Relaxed point defects in MgCd2Te3 (Cc)

Each is one defect in a periodic cell, named by the atoms that it adds and removes. Nearby atoms may have rearranged, and its site needn't be the most stable one. Unless it was free, the lattice is the bulk crystal's, which may come from another functional.

One interstitial Mg atom (Cd32Mg17Te48, charge +2), relaxed in r2SCAN+rVV10:
97
Lattice="-15.888 0 -0.0084 -7.944 13.7691 -0.0042 5.299 0 -14.993" pbc="T T T"
Te -7.98 1.154 -14.069
Te -11.922 3.457 -14.058
Te -4.033 8.002 -14.05
Te -11.962 8.07 -14.055
Te -0.019 1.191 -14.045
Te -3.95 3.407 -14.04
Te -7.972 5.787 -14.014
Te -0.006 5.793 -14.013
Te -15.892 10.343 -14.048
Te -7.922 10.286 -14.043
Te -11.853 12.668 -14.014
Te -3.946 12.671 -14.022
Mg -17.185 12.627 -13.105
Cd -0.026 1.161 -11.218
Cd -11.95 3.462 -11.239
Cd -3.977 3.458 -11.216
Mg -0.007 5.728 -11.238
Mg -7.953 5.765 -11.235
Cd -11.91 8.022 -11.232
Cd -3.997 8.019 -11.226
Cd -7.978 10.319 -11.217
Mg -11.911 12.638 -11.237
Mg -4.111 12.637 -11.164
Cd -7.894 1.265 -11.138
Cd -15.836 10.204 -11.109
Te -5.258 1.121 -10.259
Te 2.632 1.156 -10.261
Te -9.292 3.517 -10.298
Te -1.322 3.482 -10.301
Te -5.346 5.734 -10.304
Te -13.288 5.751 -10.31
Te -9.266 8.004 -10.273
Te -1.348 7.96 -10.255
Te -5.308 10.334 -10.3
Te -13.187 10.368 -10.293
Te -17.267 12.621 -10.315
Te -9.303 12.627 -10.315
Mg -13.279 1.161 -7.491
Mg -5.3 1.169 -7.477
Cd -9.265 3.49 -7.467
Cd -1.339 3.466 -7.478
Cd -5.294 5.738 -7.479
Cd -13.24 5.75 -7.488
Mg -17.217 8.002 -7.478
Mg -9.281 8.032 -7.497
Cd -13.239 10.321 -7.461
Cd -5.336 10.336 -7.473
Cd -9.269 12.633 -7.492
Cd -17.216 12.625 -7.263
Te -10.647 1.187 -6.587
Te -2.681 1.158 -6.576
Te -14.561 3.433 -6.574
Te -6.61 3.422 -6.559
Te -14.603 8.039 -6.567
Te -6.662 8.031 -6.572
Te -18.547 10.272 -6.582
Te -10.572 10.308 -6.576
Te -10.59 5.786 -6.529
Te -2.649 5.771 -6.512
Te -14.526 12.662 -6.531
Te -6.613 12.665 -6.542
Cd -10.57 1.175 -3.756
Cd -2.661 1.188 -3.765
Cd -14.598 3.472 -3.767
Mg -10.604 5.76 -3.761
Cd -6.624 8.013 -3.762
Cd -10.617 10.303 -3.768
Mg -6.64 12.649 -3.78
Cd -6.631 3.445 -3.743
Mg -2.669 5.758 -3.741
Cd -14.568 8.042 -3.75
Cd -18.528 10.302 -3.75
Mg -14.575 12.639 -3.743
Te -7.932 10.367 -2.876
Te -19.895 12.629 -2.891
Te -11.928 12.631 -2.851
Te -7.931 1.126 -2.785
Te 0.004 1.132 -2.822
Te -11.926 3.475 -2.846
Te -3.971 3.492 -2.819
Te -7.991 5.737 -2.824
Te -15.938 5.759 -2.828
Te -11.915 8.004 -2.79
Te -3.981 8.022 -2.771
Te -15.873 10.37 -2.824
Mg -15.954 1.257 -0.098
Cd -11.838 3.629 -0.064
Cd -8.039 10.23 -0.106
Cd -12.104 12.631 -0.069
Cd -19.706 12.652 -0.12
Mg -7.934 1.163 -0.019
Cd -3.987 3.493 -0.014
Cd -7.942 5.729 -0.017
Cd -15.919 5.772 -0.022
Mg -19.847 7.984 -0.025
Mg -11.943 8.023 -0.029
Cd -15.885 10.334 -0.014

One interstitial Cd atom (Cd33Mg16Te48, charge +2), relaxed in r2SCAN+rVV10:
97
Lattice="-15.888 0 -0.0084 -7.944 13.7691 -0.0042 5.299 0 -14.993" pbc="T T T"
Te -7.955 1.203 -14.096
Te -11.923 3.449 -14.059
Te -4.037 7.999 -14.052
Te -11.956 8.056 -14.057
Te -15.875 10.291 -14.072
Te -0.038 1.194 -14.044
Te -3.941 3.411 -14.041
Te -7.972 5.794 -14.016
Te -0.005 5.778 -14.014
Te -7.937 10.279 -14.044
Te -11.864 12.662 -14.015
Te -4.008 12.667 -14.05
Cd -17.194 12.634 -13.118
Cd -0.017 1.156 -11.216
Cd -7.889 1.269 -11.153
Cd -11.95 3.46 -11.241
Cd -3.974 3.457 -11.215
Mg -0.005 5.728 -11.238
Mg -7.95 5.763 -11.236
Cd -11.909 8.02 -11.233
Cd -3.996 8.018 -11.227
Cd -7.969 10.321 -11.217
Mg -11.909 12.636 -11.24
Mg -4.086 12.634 -11.181
Cd -15.835 10.205 -11.122
Te -5.256 1.119 -10.265
Te 2.642 1.148 -10.271
Te -9.291 3.515 -10.304
Te -1.316 3.478 -10.306
Te -13.286 5.749 -10.314
Te -5.343 5.732 -10.306
Te -9.262 8.005 -10.281
Te -1.347 7.961 -10.26
Te -5.299 10.339 -10.308
Te -13.187 10.367 -10.299
Te -17.254 12.623 -10.269
Te -9.301 12.624 -10.318
Mg -13.275 1.154 -7.502
Mg -5.295 1.172 -7.484
Cd -9.261 3.487 -7.474
Cd -1.334 3.461 -7.483
Cd -13.237 5.747 -7.492
Cd -5.292 5.737 -7.482
Mg -17.214 8.002 -7.484
Mg -9.275 8.031 -7.506
Cd -13.235 10.314 -7.47
Cd -5.332 10.338 -7.484
Cd -9.265 12.63 -7.496
Cd -17.208 12.624 -7.226
Te -10.646 1.188 -6.587
Te -2.678 1.155 -6.578
Te -14.555 3.427 -6.583
Te -6.608 3.422 -6.562
Te -14.602 8.036 -6.571
Te -6.658 8.033 -6.58
Te -18.546 10.27 -6.582
Te -10.568 10.305 -6.582
Te -10.585 5.786 -6.541
Te -2.644 5.767 -6.522
Te -14.513 12.66 -6.536
Te -6.61 12.663 -6.544
Cd -10.575 1.168 -3.755
Cd -2.656 1.187 -3.767
Cd -14.603 3.464 -3.775
Mg -2.666 5.748 -3.752
Mg -10.602 5.765 -3.775
Cd -14.57 8.04 -3.754
Cd -6.627 8.014 -3.77
Cd -18.532 10.303 -3.75
Cd -10.615 10.3 -3.773
Mg -14.581 12.637 -3.75
Mg -6.643 12.647 -3.783
Cd -6.632 3.444 -3.747
Te -11.925 3.479 -2.865
Te -7.932 10.365 -2.877
Te -19.901 12.625 -2.888
Te -11.934 12.63 -2.867
Te -7.934 1.124 -2.79
Te 0.005 1.129 -2.818
Te -3.971 3.487 -2.822
Te -7.991 5.737 -2.829
Te -15.937 5.753 -2.834
Te -11.916 8.004 -2.795
Te -3.979 8.012 -2.791
Te -15.875 10.368 -2.827
Mg -15.951 1.244 -0.09
Cd -11.808 3.677 -0.092
Mg -19.826 7.939 -0.051
Cd -8.043 10.228 -0.107
Cd -19.725 12.641 -0.113
Cd -12.171 12.629 -0.095
Mg -7.95 1.157 -0.025
Cd -3.985 3.481 -0.018
Cd -7.939 5.734 -0.023
Cd -15.917 5.759 -0.028
Mg -11.944 8.028 -0.035
Cd -15.899 10.33 -0.017

One Mg vacancy (Cd32Mg15Te48, charge -2), relaxed in r2SCAN+rVV10:
95
Lattice="-15.888 0 -0.0084 -7.944 13.7691 -0.0042 5.299 0 -14.993" pbc="T T T"
Mg -2.629 1.142 -14.988
Cd -2.64 5.739 -14.985
Mg -14.582 8.049 -14.991
Mg -6.639 7.998 -14.985
Cd -10.594 10.335 -14.987
Cd -6.691 3.316 -14.938
Cd 1.476 3.455 -14.928
Cd -10.673 5.598 -14.935
Cd -2.731 10.477 -14.911
Cd -6.462 12.618 -14.93
Cd -14.629 12.764 -14.935
Te -8.251 1.155 -14.182
Te -11.766 3.169 -14.169
Te -0.007 1.153 -14.092
Te -3.971 3.409 -14.082
Te -7.944 5.742 -14.054
Te -11.942 8.017 -14.092
Te -3.998 8.053 -14.087
Te -15.88 10.324 -14.098
Te -7.914 10.306 -14.086
Te -3.836 12.879 -14.104
Te 0.027 5.76 -14.041
Te -11.916 12.659 -14.048
Cd -7.927 1.16 -11.429
Cd -11.936 3.448 -11.422
Mg -3.986 12.636 -11.388
Cd 0.03 1.148 -11.274
Cd -3.975 3.425 -11.26
Mg -7.967 5.719 -11.283
Mg -0.006 5.754 -11.265
Cd -11.923 8.033 -11.268
Cd -3.979 8.04 -11.264
Cd -15.911 10.347 -11.281
Cd -7.945 10.312 -11.264
Mg -11.923 12.639 -11.27
Te -9.271 3.454 -10.354
Te -17.253 12.651 -10.361
Te -5.303 1.118 -10.295
Te 2.68 1.124 -10.301
Te -1.304 3.475 -10.324
Te -13.271 5.726 -10.338
Te -5.335 5.734 -10.328
Te -9.257 7.993 -10.287
Te -1.315 8.01 -10.283
Te -13.232 10.365 -10.326
Te -5.274 10.377 -10.33
Te -9.299 12.62 -10.33
Mg -13.248 1.145 -7.542
Mg -5.297 1.145 -7.515
Cd -9.274 3.446 -7.545
Cd -1.319 3.444 -7.494
Cd -13.24 5.72 -7.51
Cd -5.292 5.74 -7.497
Mg -17.22 8.028 -7.509
Mg -9.277 8.025 -7.504
Cd -13.24 10.336 -7.496
Cd -5.303 10.357 -7.503
Cd -17.207 12.629 -7.548
Cd -9.262 12.632 -7.499
Te -10.625 1.151 -6.576
Te -2.686 1.153 -6.555
Te -14.545 3.404 -6.558
Te -6.61 3.413 -6.568
Te -14.594 8.03 -6.57
Te -6.65 8.044 -6.567
Te -18.517 10.303 -6.573
Te -10.571 10.297 -6.556
Te -10.576 5.765 -6.532
Te -2.632 5.77 -6.522
Te -14.553 12.658 -6.534
Te -6.607 12.667 -6.52
Cd -2.475 1.14 -3.7
Cd -10.606 1.153 -3.735
Cd -14.633 3.282 -3.705
Cd -6.582 3.431 -3.727
Mg -10.61 5.718 -3.742
Mg -2.642 5.723 -3.724
Cd -14.577 7.993 -3.722
Cd -6.632 8.071 -3.72
Cd -18.556 10.349 -3.732
Cd -10.587 10.341 -3.707
Mg -14.537 12.629 -3.741
Mg -6.689 12.745 -3.714
Te -7.929 1.114 -2.788
Te -3.93 3.447 -2.801
Te -11.92 3.473 -2.807
Te -15.909 5.694 -2.811
Te -7.973 5.736 -2.831
Te -11.898 7.997 -2.785
Te -3.955 7.999 -2.782
Te -15.868 10.357 -2.831
Te -7.918 10.392 -2.789
Te -19.916 12.63 -2.81
Te -11.933 12.645 -2.803
Te 0.025 1.105 -2.514

One Cd vacancy (Cd31Mg16Te48, charge -2), relaxed in r2SCAN+rVV10:
95
Lattice="-15.888 0 -0.0084 -7.944 13.7691 -0.0042 5.299 0 -14.993" pbc="T T T"
Mg -10.674 1.265 -14.961
Cd -2.614 5.735 -14.982
Mg -6.694 7.906 -14.959
Mg -14.433 8.024 -14.961
Cd -2.65 10.344 -14.988
Cd -6.636 12.592 -14.981
Cd -14.577 12.653 -14.986
Cd 1.488 3.437 -14.932
Cd -6.69 3.608 -14.936
Cd -10.707 10.2 -14.943
Te -11.753 3.65 -14.182
Te -11.818 7.784 -14.195
Te -7.99 1.186 -14.102
Te -0.023 1.164 -14.092
Te -3.969 3.41 -14.089
Te -8.183 5.782 -14.122
Te 0.044 5.764 -14.051
Te -4.02 8.035 -14.094
Te -15.857 10.285 -14.095
Te -7.96 10.27 -14.102
Te -11.9 12.64 -14.049
Te -3.957 12.675 -14.046
Cd -11.945 3.41 -11.436
Mg -7.954 5.75 -11.407
Cd -11.934 8.027 -11.443
Cd 0.001 1.137 -11.269
Cd -7.965 1.183 -11.284
Cd -3.98 3.436 -11.268
Mg 0.015 5.741 -11.276
Cd -3.977 8.02 -11.27
Cd -15.886 10.321 -11.272
Cd -7.974 10.278 -11.285
Mg -11.939 12.623 -11.274
Mg -3.992 12.63 -11.269
Te -9.281 3.499 -10.359
Te -13.256 5.725 -10.364
Te -5.298 1.116 -10.292
Te 2.659 1.123 -10.29
Te -1.31 3.472 -10.328
Te -5.352 5.729 -10.337
Te -9.286 7.976 -10.314
Te -1.315 7.998 -10.296
Te -13.217 10.337 -10.342
Te -5.294 10.353 -10.332
Te -17.248 12.625 -10.344
Te -9.309 12.605 -10.337
Cd -13.247 5.734 -7.551
Mg -5.306 1.139 -7.51
Mg -13.255 1.159 -7.518
Cd -9.276 3.462 -7.55
Cd -1.316 3.456 -7.498
Cd -5.285 5.734 -7.51
Mg -17.213 8.02 -7.52
Mg -9.281 8.016 -7.549
Cd -13.253 10.315 -7.516
Cd -5.306 10.34 -7.503
Cd -17.217 12.622 -7.512
Cd -9.274 12.617 -7.507
Te -10.627 1.158 -6.581
Te -2.684 1.153 -6.568
Te -14.547 3.419 -6.554
Te -6.612 3.41 -6.572
Te -14.601 8.024 -6.565
Te -6.66 8.034 -6.578
Te -18.525 10.292 -6.573
Te -10.579 10.286 -6.574
Te -10.586 5.771 -6.542
Te -2.633 5.77 -6.526
Te -14.553 12.648 -6.54
Te -6.612 12.663 -6.531
Mg -10.619 5.743 -3.751
Cd -10.607 1.183 -3.738
Cd -2.632 1.167 -3.719
Cd -6.593 3.435 -3.733
Cd -14.65 3.586 -3.704
Mg -2.511 5.739 -3.721
Cd -14.659 7.887 -3.71
Cd -6.584 8.031 -3.735
Cd -18.524 10.303 -3.724
Cd -10.619 10.279 -3.732
Mg -14.582 12.599 -3.745
Mg -6.642 12.66 -3.735
Te -7.93 1.112 -2.796
Te 0.025 1.147 -2.769
Te -11.929 3.484 -2.81
Te -3.94 3.495 -2.805
Te -7.982 5.736 -2.832
Te -11.941 7.986 -2.78
Te -3.939 7.978 -2.775
Te -15.858 10.335 -2.812
Te -7.929 10.362 -2.833
Te -19.893 12.62 -2.837
Te -11.946 12.618 -2.833
Te -15.938 5.734 -2.534
Mg -7.952 1.136 -0.007
